Relaxed structures: Pnma Co2Si(101) on P63/m Si3N4(10-10)

2 cells of Co2Si(101) on 3 of Si3N4(10-10), with [010] along [1-210]; the film is strained by +3.8% and +2.8% in the plane and −2.6% along its normal. The learned potential PET-MAD placed the film on the substrate, for up to three pairs of terminations. DFT then relaxed up to 6 Å on each side of the interface, with the rest of the substrate held and the rest of the film rigid, and the same atoms of each slab alone.

The interface (48 Co, 72 N and 78 Si atoms), relaxed in r2SCAN+rVV10:
198
Lattice="0 7.5971 0 -8.7082 0 0 0 0 43.2" pbc="T T F"
N -6.529 3.792 6.761
N -3.626 3.792 6.761
N -0.723 3.792 6.761
N -6.533 6.566 6.879
N -3.63 6.566 6.879
N -0.727 6.566 6.879
Si -7.984 7.366 6.94
Si -5.082 7.366 6.94
Si -2.179 7.366 6.94
N -7.983 1.39 7.062
N -5.08 1.39 7.062
N -2.178 1.39 7.062
Si -6.531 2.332 7.467
Si -3.629 2.332 7.467
Si -0.726 2.332 7.467
Si -6.53 5.009 7.834
Si -3.628 5.009 7.834
Si -0.725 5.009 7.834
N -7.982 5.274 8.789
N -5.079 5.274 8.789
N -2.177 5.274 8.789
N -6.531 2.349 9.223
N -3.628 2.349 9.223
N -0.725 2.349 9.223
Si -7.982 2.409 10.166
Si -5.079 2.409 10.166
Si -2.177 2.409 10.166
Si -7.984 5.399 10.526
Si -5.081 5.399 10.526
Si -2.179 5.399 10.526
N -6.533 6.233 10.968
N -3.63 6.233 10.968
N -0.728 6.233 10.968
N -7.983 1.015 11.184
N -5.08 1.015 11.184
N -2.177 1.015 11.184
N -7.983 3.803 11.19
N -5.08 3.803 11.19
N -2.177 3.803 11.19
Si -6.531 0.215 11.677
Si -3.628 0.215 11.677
Si -0.726 0.215 11.677
Si -7.982 3.583 12.913
Si -5.08 3.583 12.913
Si -2.177 3.583 12.913
N -6.531 0 13.391
N -3.628 0 13.391
N -0.726 0 13.391
N -6.531 2.776 13.412
N -3.628 2.776 13.412
N -0.726 2.776 13.412
N -7.982 5.169 13.613
N -5.08 5.169 13.613
N -2.177 5.169 13.613
Si -6.531 6.005 14.062
Si -3.628 6.005 14.062
Si -0.726 6.005 14.062
Si -6.531 1.377 14.435
Si -3.628 1.377 14.435
Si -0.726 1.377 14.435
N -7.982 1.406 15.383
N -5.08 1.406 15.383
N -2.177 1.406 15.383
N -6.531 6.191 15.785
N -3.628 6.191 15.785
N -0.726 6.191 15.785
Si -7.982 6.22 16.734
Si -5.08 6.22 16.734
Si -2.177 6.22 16.734
Si -7.982 1.592 17.107
Si -5.08 1.592 17.107
Si -2.177 1.592 17.107
N -6.531 2.428 17.556
N -3.628 2.428 17.556
N -0.726 2.428 17.556
N -7.982 0 17.777
N -5.08 0 17.777
N -2.177 0 17.777
N -7.982 4.821 17.757
N -5.08 4.821 17.757
N -2.177 4.821 17.757
Si -6.531 4.014 18.256
Si -3.628 4.014 18.256
Si -0.726 4.014 18.256
Si -7.982 7.382 19.492
Si -5.08 7.382 19.492
Si -2.177 7.382 19.492
N -6.516 3.812 19.963
N -3.63 3.808 19.959
N -0.719 3.807 19.98
N -6.525 6.576 20.009
N -3.633 6.578 20.005
N -0.722 6.579 20.002
N -7.977 1.376 20.17
N -5.077 1.379 20.181
N -2.155 1.378 20.163
Si -6.537 2.219 20.616
Si -3.607 2.209 20.598
Si -0.709 2.211 20.647
Si -6.517 5.17 21.034
Si -3.631 5.169 21.021
Si -0.71 5.186 21.033
N -7.953 5.195 21.984
N -5.066 5.177 22.022
N -2.189 5.216 21.96
N -3.579 2.409 22.299
N -6.561 2.458 22.326
N -0.687 2.389 22.372
Si -5.071 2.329 23.163
Si -2.15 2.468 23.299
Si -7.959 2.468 23.372
Si -7.958 5.242 23.738
Si -2.145 5.267 23.689
Si -5.069 5.153 23.768
N -5.107 0.771 23.855
N -0.701 6.15 23.983
N -2.179 0.929 24.161
N -7.921 0.932 24.267
N -6.486 6.021 24.31
N -3.63 6.071 24.322
N -4.954 3.521 24.397
N -2.165 3.752 24.383
N -7.94 3.735 24.479
Si -0.701 0.105 24.628
Si -3.692 0.267 24.688
Si -6.432 0.144 24.784
Si -4.161 2.941 25.941
Co -1.938 0.554 26.344
Co -2.133 4.166 26.34
Si -3.938 6.046 26.261
Co -8.071 0.615 26.436
Co -8.186 4.217 26.407
Co -6.189 6.261 26.419
Co -6.265 2.562 26.616
Co -4.375 0.679 26.792
Si -0.639 6.181 26.797
Si -0.702 2.425 26.903
Co -4.486 4.366 27.519
Co -2.737 2.442 27.933
Co -2.59 6.199 27.949
Si -6.449 0.56 28.043
Si -6.619 4.349 28.118
Co -0.878 4.313 28.442
Co -7.769 6.28 28.393
Co -0.959 0.524 28.458
Co -7.795 2.39 28.517
Co -5.12 6.418 28.636
Co -5.135 2.31 28.698
Si -3.37 0.526 28.943
Si -3.079 4.327 29.192
Si -1.013 2.426 29.768
Si -0.935 6.224 29.767
Co -7.839 0.504 30.094
Co -7.819 4.368 30.099
Co -5.154 4.347 30.247
Co -5.152 0.54 30.446
Co -3.298 2.384 30.381
Co -3.281 6.276 30.369
Si -6.497 2.439 30.592
Si -6.48 6.238 30.565
Co -1.556 0.525 30.919
Co -1.546 4.334 30.923
Co -8.524 2.434 31.724
Co -8.524 6.233 31.724
Si -3.55 0.533 32.06
Si -3.55 4.332 32.06
Co -4.896 2.433 32.243
Co -4.896 6.231 32.243
Co -6.776 0.532 32.252
Co -6.776 4.331 32.252
Co -2.234 2.432 32.548
Co -2.234 6.23 32.548
Si -0.379 0.534 32.856
Si -0.379 4.333 32.856
Si -6.803 2.432 33.553
Si -6.803 6.23 33.553
Co -4.965 0.533 33.935
Co -4.965 4.332 33.935
Co -2.26 0.532 34.215
Co -0.429 2.433 34.196
Co -2.26 4.33 34.215
Co -0.429 6.231 34.196
Si -3.634 2.432 34.455
Si -3.634 6.23 34.455
Co -7.462 0.533 34.687
Co -7.462 4.331 34.687
Co -5.677 2.433 35.509
Co -5.677 6.231 35.509
Co -3.909 0.53 35.999
Si -0.723 0.534 35.965
Co -1.996 2.434 35.992
Co -3.909 4.329 35.999
Si -0.723 4.332 35.965
Co -1.996 6.233 35.992
Co -7.999 2.43 36.264
Co -7.999 6.228 36.264
Si -6.186 0.534 36.526
Si -6.186 4.332 36.526

The strained slab of Pnma Co2Si(101) alone (48 Co and 24 Si atoms), relaxed in r2SCAN+rVV10:
72
Lattice="0 7.5971 0 -8.7082 0 0 0 0 24" pbc="T T F"
Si -3.736 2.476 6.786
Si -3.737 6.274 6.787
Co -1.89 0.578 7.042
Co -1.89 4.376 7.042
Co -7.89 0.577 7.34
Co -6.043 2.476 7.3
Si -0.454 2.477 7.294
Co -7.89 4.376 7.34
Co -6.043 6.274 7.3
Si -0.454 6.275 7.294
Co -4.228 0.577 7.787
Co -4.228 4.375 7.787
Co -2.445 2.477 8.637
Co -2.445 6.275 8.637
Si -6.266 0.577 8.862
Si -6.266 4.375 8.862
Co -0.784 0.577 9.117
Co -7.639 2.476 9.114
Co -0.784 4.376 9.117
Co -7.639 6.275 9.114
Co -4.936 2.476 9.374
Co -4.936 6.275 9.374
Si -3.125 0.577 9.745
Si -3.125 4.376 9.745
Si -0.825 2.476 10.449
Si -0.825 6.275 10.449
Co -7.71 0.577 10.762
Co -7.71 4.376 10.762
Co -5.025 0.577 11.076
Co -3.149 2.476 11.065
Co -5.025 4.375 11.076
Co -3.149 6.275 11.065
Si -6.37 2.476 11.254
Si -6.37 6.275 11.254
Co -1.438 0.577 11.594
Co -1.438 4.376 11.594
Co -8.402 2.478 12.41
Co -8.402 6.277 12.41
Si -3.428 0.577 12.746
Si -3.428 4.376 12.746
Co -6.654 0.576 12.938
Co -4.775 2.476 12.929
Co -6.654 4.374 12.938
Co -4.775 6.275 12.929
Co -2.112 2.475 13.234
Co -2.112 6.274 13.234
Si -0.258 0.578 13.542
Si -0.258 4.376 13.542
Si -6.682 2.475 14.239
Si -6.682 6.274 14.239
Co -4.843 0.577 14.621
Co -4.843 4.375 14.621
Co -2.139 0.575 14.901
Co -0.308 2.476 14.882
Co -2.139 4.374 14.901
Co -0.308 6.275 14.882
Si -3.513 2.475 15.141
Si -3.513 6.274 15.141
Co -7.34 0.577 15.372
Co -7.34 4.375 15.372
Co -5.556 2.477 16.195
Co -5.556 6.275 16.195
Co -3.787 0.574 16.685
Si -0.601 0.578 16.651
Co -1.874 2.478 16.678
Co -3.787 4.373 16.685
Si -0.601 4.376 16.651
Co -1.874 6.276 16.678
Co -7.878 2.474 16.949
Co -7.878 6.272 16.949
Si -6.065 0.578 17.212
Si -6.065 4.376 17.212

The interface (48 Co, 72 N and 78 Si atoms), relaxed in r2SCAN+rVV10:
198
Lattice="0 7.5971 0 -8.7082 0 0 0 0 43.2" pbc="T T F"
N -6.529 3.792 6.798
N -3.626 3.792 6.798
N -0.723 3.792 6.798
N -6.533 6.566 6.916
N -3.63 6.566 6.916
N -0.727 6.566 6.916
Si -7.984 7.366 6.977
Si -5.082 7.366 6.977
Si -2.179 7.366 6.977
N -7.983 1.39 7.099
N -5.08 1.39 7.099
N -2.178 1.39 7.099
Si -6.531 2.332 7.504
Si -3.629 2.332 7.504
Si -0.726 2.332 7.504
Si -6.53 5.009 7.872
Si -3.628 5.009 7.872
Si -0.725 5.009 7.872
N -7.982 5.274 8.827
N -5.079 5.274 8.827
N -2.177 5.274 8.827
N -6.531 2.349 9.261
N -3.628 2.349 9.261
N -0.725 2.349 9.261
Si -7.982 2.409 10.203
Si -5.079 2.409 10.203
Si -2.177 2.409 10.203
Si -7.984 5.399 10.563
Si -5.081 5.399 10.563
Si -2.179 5.399 10.563
N -6.533 6.233 11.006
N -3.63 6.233 11.006
N -0.728 6.233 11.006
N -7.983 1.015 11.222
N -5.08 1.015 11.222
N -2.177 1.015 11.222
N -7.983 3.803 11.227
N -5.08 3.803 11.227
N -2.177 3.803 11.227
Si -6.531 0.215 11.714
Si -3.628 0.215 11.714
Si -0.726 0.215 11.714
Si -7.982 3.583 12.95
Si -5.08 3.583 12.95
Si -2.177 3.583 12.95
N -6.531 0 13.429
N -3.628 0 13.429
N -0.726 0 13.429
N -6.531 2.776 13.449
N -3.628 2.776 13.449
N -0.726 2.776 13.449
N -7.982 5.169 13.65
N -5.08 5.169 13.65
N -2.177 5.169 13.65
Si -6.531 6.005 14.1
Si -3.628 6.005 14.1
Si -0.726 6.005 14.1
Si -6.531 1.377 14.472
Si -3.628 1.377 14.472
Si -0.726 1.377 14.472
N -7.982 1.406 15.421
N -5.08 1.406 15.421
N -2.177 1.406 15.421
N -6.531 6.191 15.823
N -3.628 6.191 15.823
N -0.726 6.191 15.823
Si -7.982 6.22 16.771
Si -5.08 6.22 16.771
Si -2.177 6.22 16.771
Si -7.982 1.592 17.144
Si -5.08 1.592 17.144
Si -2.177 1.592 17.144
N -6.531 2.428 17.593
N -3.628 2.428 17.593
N -0.726 2.428 17.593
N -7.982 0 17.815
N -5.08 0 17.815
N -2.177 0 17.815
N -7.982 4.821 17.794
N -5.08 4.821 17.794
N -2.177 4.821 17.794
Si -6.531 4.014 18.294
Si -3.628 4.014 18.294
Si -0.726 4.014 18.294
Si -7.982 7.382 19.529
Si -5.08 7.382 19.529
Si -2.177 7.382 19.529
N -6.522 3.809 20.008
N -3.643 3.811 19.998
N -0.722 3.809 20.006
N -6.528 6.576 20.026
N -3.632 6.575 20.032
N -0.727 6.579 20.03
N -7.983 1.374 20.224
N -5.083 1.373 20.233
N -2.18 1.377 20.229
Si -6.536 2.215 20.681
Si -3.634 2.222 20.675
Si -0.724 2.215 20.677
Si -6.523 5.183 21.06
Si -3.643 5.175 21.061
Si -0.724 5.185 21.058
N -7.965 5.239 22.001
N -2.192 5.197 21.992
N -5.086 5.239 22.052
N -6.553 2.45 22.392
N -0.714 2.443 22.386
N -3.641 2.519 22.37
Si -5.086 2.47 23.334
Si -2.183 2.496 23.327
Si -7.991 2.455 23.361
Si -2.158 5.247 23.722
Si -7.982 5.319 23.735
Si -5.091 5.249 23.804
N -5.095 0.892 24.042
N -2.233 0.915 24.015
N -0.743 6.15 24.06
N -8.008 0.936 24.284
N -6.53 6.123 24.34
N -3.609 6.102 24.304
N -7.941 3.771 24.423
N -5.082 3.709 24.506
N -2.135 3.745 24.466
Si -0.855 0.126 24.658
Si -3.642 0.235 24.736
Si -6.476 0.216 24.84
Co -8.257 4.063 26.212
Co -8.251 0.558 26.302
Co -4.758 4.029 26.441
Si -3.479 5.919 26.368
Co -6.575 6.097 26.426
Co -2.072 4.014 26.501
Co -6.471 2.205 26.551
Si -3.44 2.23 26.676
Co -4.641 0.312 26.76
Co -2.103 0.255 26.815
Si -0.221 6.078 27.089
Si -0.486 2.296 27.163
Si -6.629 4.154 27.815
Si -6.641 0.327 27.903
Co -4.877 5.916 28.207
Co -4.915 2.272 28.333
Co -0.333 0.327 28.538
Co -0.35 4.188 28.501
Co -2.164 5.971 28.456
Co -2.199 2.226 28.605
Si -3.503 4.118 28.651
Si -3.496 0.302 28.772
Co -7.342 2.258 28.959
Co -7.289 6.028 28.983
Co -5.521 0.325 29.854
Co -5.542 4.151 29.876
Si -0.573 2.252 30.212
Si -0.59 6.035 30.174
Co -1.923 0.33 30.41
Co -3.837 2.235 30.426
Co -1.954 4.148 30.375
Co -3.811 6.032 30.374
Co -7.973 0.346 30.669
Co -7.982 4.145 30.659
Si -6.205 2.236 30.954
Si -6.178 6.041 30.989
Si -3.863 0.338 31.718
Si -3.863 4.136 31.718
Co -2.019 2.235 32.063
Co -2.019 6.033 32.063
Co -6.181 0.339 32.335
Co -6.181 4.138 32.335
Co -8.054 2.241 32.379
Co -8.054 6.04 32.379
Si -0.701 0.339 32.532
Si -0.701 4.137 32.532
Co -4.47 2.237 32.833
Co -4.47 6.035 32.833
Co -2.694 0.338 33.672
Co -2.694 4.136 33.672
Si -6.457 2.239 34.047
Si -6.457 6.037 34.047
Co -7.824 0.34 34.192
Co -0.988 2.234 34.236
Co -7.824 4.139 34.192
Co -0.988 6.032 34.236
Co -5.083 0.339 34.474
Co -5.083 4.138 34.474
Si -3.402 2.237 34.795
Si -3.402 6.036 34.795
Si -0.754 0.337 35.803
Si -0.754 4.136 35.803
Co -7.921 2.237 35.925
Co -7.921 6.036 35.925
Co -3.251 0.338 36.089
Co -5.286 2.238 36.116
Co -3.251 4.136 36.089
Co -5.286 6.036 36.116
Si -6.575 0.339 36.242
Si -6.575 4.137 36.242
Co -1.862 2.236 36.431
Co -1.862 6.034 36.431

The strained slab of Pnma Co2Si(101) alone (48 Co and 24 Si atoms), relaxed in r2SCAN+rVV10:
72
Lattice="0 7.5971 0 -8.7082 0 0 0 0 24" pbc="T T F"
Co -8.123 0.562 6.924
Co -8.123 4.36 6.924
Si -3.421 2.461 7.057
Si -3.421 6.259 7.057
Co -4.738 0.561 7.252
Co -6.818 2.461 7.259
Co -4.738 4.36 7.252
Co -6.818 6.26 7.259
Co -2.126 0.562 7.454
Si -0.608 2.461 7.512
Co -2.126 4.36 7.454
Si -0.608 6.259 7.512
Si -6.624 0.562 8.578
Si -6.624 4.36 8.578
Co -4.966 2.461 8.853
Co -4.966 6.259 8.853
Co -0.355 0.562 9.126
Co -0.355 4.36 9.126
Co -2.196 2.461 9.187
Co -2.196 6.259 9.187
Si -3.568 0.561 9.303
Si -3.568 4.36 9.303
Co -7.355 2.461 9.69
Co -7.355 6.26 9.69
Co -5.543 0.562 10.53
Co -5.543 4.36 10.53
Si -0.626 2.461 10.829
Si -0.626 6.26 10.829
Co -1.986 0.561 10.998
Co -3.852 2.461 11.008
Co -1.986 4.359 10.998
Co -3.852 6.259 11.008
Co -8.015 0.563 11.307
Co -8.015 4.361 11.307
Si -6.203 2.461 11.63
Si -6.203 6.26 11.63
Si -3.897 0.561 12.351
Si -3.897 4.359 12.351
Co -2.053 2.458 12.696
Co -2.053 6.256 12.696
Co -6.215 0.563 12.967
Co -8.088 2.464 13.011
Co -6.215 4.361 12.967
Co -8.088 6.263 13.011
Si -0.734 0.562 13.165
Si -0.734 4.361 13.165
Co -4.504 2.46 13.466
Co -4.504 6.258 13.466
Co -2.728 0.561 14.304
Co -2.728 4.359 14.304
Si -6.491 2.462 14.68
Si -6.491 6.261 14.68
Co -7.858 0.563 14.825
Co -7.858 4.362 14.825
Co -1.021 2.457 14.869
Co -1.021 6.256 14.869
Co -5.116 0.562 15.107
Co -5.116 4.361 15.107
Si -3.436 2.46 15.428
Si -3.436 6.259 15.428
Si -0.788 0.56 16.436
Si -0.788 4.359 16.436
Co -7.955 2.461 16.557
Co -7.955 6.259 16.557
Co -3.285 0.561 16.721
Co -5.32 2.461 16.749
Co -3.285 4.359 16.721
Co -5.32 6.26 16.749
Si -6.609 0.562 16.875
Si -6.609 4.36 16.875
Co -1.895 2.459 17.063
Co -1.895 6.257 17.063

The interface (48 Co, 72 N and 78 Si atoms), relaxed in r2SCAN+rVV10:
198
Lattice="0 7.5971 0 -8.7082 0 0 0 0 43.2" pbc="T T F"
N -6.529 3.792 6.518
N -3.626 3.792 6.518
N -0.723 3.792 6.518
N -6.533 6.566 6.636
N -3.63 6.566 6.636
N -0.727 6.566 6.636
Si -7.984 7.366 6.697
Si -5.082 7.366 6.697
Si -2.179 7.366 6.697
N -7.983 1.39 6.819
N -5.08 1.39 6.819
N -2.178 1.39 6.819
Si -6.531 2.332 7.224
Si -3.629 2.332 7.224
Si -0.726 2.332 7.224
Si -6.53 5.009 7.592
Si -3.628 5.009 7.592
Si -0.725 5.009 7.592
N -7.982 5.274 8.547
N -5.079 5.274 8.547
N -2.177 5.274 8.547
N -6.531 2.349 8.981
N -3.628 2.349 8.981
N -0.725 2.349 8.981
Si -7.982 2.409 9.923
Si -5.079 2.409 9.923
Si -2.177 2.409 9.923
Si -7.984 5.399 10.283
Si -5.081 5.399 10.283
Si -2.179 5.399 10.283
N -6.533 6.233 10.726
N -3.63 6.233 10.726
N -0.728 6.233 10.726
N -7.983 1.015 10.942
N -5.08 1.015 10.942
N -2.177 1.015 10.942
N -7.983 3.803 10.947
N -5.08 3.803 10.947
N -2.177 3.803 10.947
Si -6.531 0.215 11.434
Si -3.628 0.215 11.434
Si -0.726 0.215 11.434
Si -7.982 3.583 12.67
Si -5.08 3.583 12.67
Si -2.177 3.583 12.67
N -6.531 0 13.149
N -3.628 0 13.149
N -0.726 0 13.149
N -6.531 2.776 13.169
N -3.628 2.776 13.169
N -0.726 2.776 13.169
N -7.982 5.169 13.37
N -5.08 5.169 13.37
N -2.177 5.169 13.37
Si -6.531 6.005 13.82
Si -3.628 6.005 13.82
Si -0.726 6.005 13.82
Si -6.531 1.377 14.192
Si -3.628 1.377 14.192
Si -0.726 1.377 14.192
N -7.982 1.406 15.141
N -5.08 1.406 15.141
N -2.177 1.406 15.141
N -6.531 6.191 15.543
N -3.628 6.191 15.543
N -0.726 6.191 15.543
Si -7.982 6.22 16.491
Si -5.08 6.22 16.491
Si -2.177 6.22 16.491
Si -7.982 1.592 16.864
Si -5.08 1.592 16.864
Si -2.177 1.592 16.864
N -6.531 2.428 17.313
N -3.628 2.428 17.313
N -0.726 2.428 17.313
N -7.982 0 17.535
N -5.08 0 17.535
N -2.177 0 17.535
N -7.982 4.821 17.514
N -5.08 4.821 17.514
N -2.177 4.821 17.514
Si -6.531 4.014 18.014
Si -3.628 4.014 18.014
Si -0.726 4.014 18.014
Si -7.982 7.382 19.249
Si -5.08 7.382 19.249
Si -2.177 7.382 19.249
N -6.529 3.805 19.73
N -3.622 3.804 19.726
N -0.731 3.805 19.715
N -3.629 6.575 19.748
N -6.532 6.576 19.766
N -0.723 6.575 19.75
N -7.981 1.375 19.942
N -5.085 1.373 19.936
N -2.181 1.373 19.951
Si -6.529 2.212 20.4
Si -3.641 2.211 20.394
Si -0.724 2.215 20.38
Si -6.522 5.173 20.793
Si -3.628 5.178 20.776
Si -0.726 5.171 20.767
N -7.996 5.168 21.732
N -5.06 5.196 21.741
N -2.171 5.237 21.723
N -6.522 2.422 22.118
N -3.666 2.419 22.107
N -0.723 2.475 22.083
Si -7.988 2.423 23.045
Si -2.186 2.368 22.999
Si -5.09 2.443 23.113
Si -2.165 5.289 23.446
Si -7.98 5.247 23.463
Si -5.078 5.226 23.495
N -2.186 0.81 23.722
N -8.014 0.87 23.772
N -6.536 6.075 23.829
N -5.104 0.906 24.004
N -3.62 6.074 24.001
N -0.705 6.077 24.02
N -2.153 3.704 24.08
N -7.975 3.695 24.218
N -5.105 3.706 24.216
Si -6.603 0.08 24.326
Si -3.587 0.176 24.538
Si -0.739 0.218 24.513
Si -2.213 3.722 25.825
Si -7.86 3.783 26.021
Co -3.402 5.931 26.045
Co -5.31 0.483 26.057
Co -0.637 6.037 26.094
Co -5.235 3.755 26.152
Co -0.703 1.788 26.436
Si -7.625 0.05 26.571
Si -2.107 0.087 26.603
Co -3.356 1.916 26.59
Si -5.218 5.749 27.38
Si -5.297 2.009 27.671
Co -0.763 3.918 27.731
Co -7.487 5.456 27.702
Co -7.505 2.257 27.76
Co -3.373 4.019 27.75
Co -3.847 7.556 27.996
Si -2.002 5.825 28.2
Co -0.432 7.588 28.174
Si -1.936 1.945 28.33
Co -6.261 7.591 28.311
Co -5.703 3.928 28.665
Co -3.904 2.02 29.407
Co -3.955 5.685 29.461
Si -7.825 3.861 29.556
Co -0.388 5.724 29.83
Co -2.299 0.047 29.866
Si -7.75 0.053 29.903
Co -0.34 1.955 29.864
Co -2.205 3.859 29.856
Co -6.41 1.938 30.068
Co -6.443 5.777 30.091
Si -4.728 0.065 30.331
Si -4.55 3.84 30.582
Si -2.297 1.953 31.204
Si -2.297 5.752 31.204
Co -0.476 0.044 31.54
Co -0.476 3.842 31.54
Co -6.486 0.056 31.844
Co -4.604 1.954 31.829
Co -6.486 3.854 31.844
Co -4.604 5.752 31.829
Si -7.857 1.95 32.004
Si -7.857 5.748 32.004
Co -2.878 0.053 32.375
Co -2.878 3.852 32.375
Co -1.166 1.95 33.172
Co -1.166 5.749 33.172
Si -4.907 0.053 33.53
Si -4.907 3.852 33.53
Co -8.11 0.051 33.671
Co -6.258 1.952 33.672
Co -8.11 3.85 33.671
Co -6.258 5.75 33.672
Co -3.565 1.953 34.002
Co -3.565 5.752 34.002
Si -1.751 0.051 34.389
Si -1.751 3.85 34.389
Si -8.251 1.952 34.92
Si -8.251 5.751 34.92
Co -6.375 0.054 35.411
Co -6.375 3.852 35.411
Co -3.724 0.054 35.578
Co -1.778 1.95 35.647
Co -3.724 3.852 35.578
Co -1.778 5.748 35.647
Si -5.042 1.954 35.802
Si -5.042 5.752 35.802
Co -0.054 0.054 36.047
Co -0.054 3.852 36.047
Co -7.109 1.954 36.733
Co -7.109 5.752 36.733

The strained slab of Pnma Co2Si(101) alone (48 Co and 24 Si atoms), relaxed in r2SCAN+rVV10:
72
Lattice="0 7.5971 0 -8.7082 0 0 0 0 24" pbc="T T F"
Si -1.9 0.124 6.591
Si -1.9 3.922 6.591
Co -5.116 0.125 6.751
Co -3.188 2.023 6.767
Co -5.116 3.924 6.751
Co -3.188 5.822 6.767
Co -0.545 2.023 6.954
Co -0.545 5.821 6.954
Si -7.431 0.125 7.263
Si -7.432 3.923 7.263
Si -5.144 2.025 7.977
Si -5.144 5.823 7.977
Co -3.365 0.125 8.381
Co -3.365 3.923 8.381
Co -7.472 2.024 8.604
Co -7.472 5.822 8.604
Co -0.607 0.124 8.651
Co -0.607 3.922 8.651
Si -1.99 2.024 8.783
Si -1.99 5.822 8.783
Co -5.808 0.125 9.146
Co -5.808 3.924 9.146
Co -3.989 2.025 9.979
Co -3.989 5.823 9.979
Si -7.769 0.124 10.323
Si -7.769 3.922 10.323
Co -2.284 0.125 10.502
Co -0.424 2.021 10.474
Co -2.284 3.924 10.502
Co -0.423 5.819 10.474
Co -6.435 2.025 10.785
Co -6.435 5.824 10.785
Si -4.621 0.126 11.104
Si -4.621 3.924 11.104
Si -2.323 2.026 11.829
Si -2.323 5.824 11.829
Co -0.502 0.116 12.165
Co -0.502 3.915 12.165
Co -6.512 0.128 12.469
Co -4.63 2.026 12.454
Co -6.512 3.927 12.469
Co -4.63 5.825 12.454
Si -7.883 2.022 12.628
Si -7.883 5.821 12.628
Co -2.904 0.126 13
Co -2.904 3.924 13
Co -1.192 2.023 13.797
Co -1.192 5.821 13.797
Si -4.933 0.126 14.154
Si -4.933 3.924 14.154
Co -8.136 0.123 14.295
Co -6.284 2.024 14.297
Co -8.136 3.922 14.295
Co -6.284 5.823 14.297
Co -3.591 2.026 14.627
Co -3.591 5.824 14.627
Si -1.777 0.123 15.014
Si -1.777 3.922 15.014
Si -8.277 2.025 15.544
Si -8.277 5.823 15.544
Co -6.401 0.126 16.036
Co -6.401 3.925 16.036
Co -3.75 0.126 16.203
Co -3.75 3.925 16.203
Co -1.804 2.022 16.272
Co -1.804 5.821 16.272
Si -5.068 2.026 16.426
Si -5.068 5.825 16.426
Co -0.08 0.126 16.672
Co -0.08 3.925 16.672
Co -7.135 2.026 17.357
Co -7.135 5.824 17.357
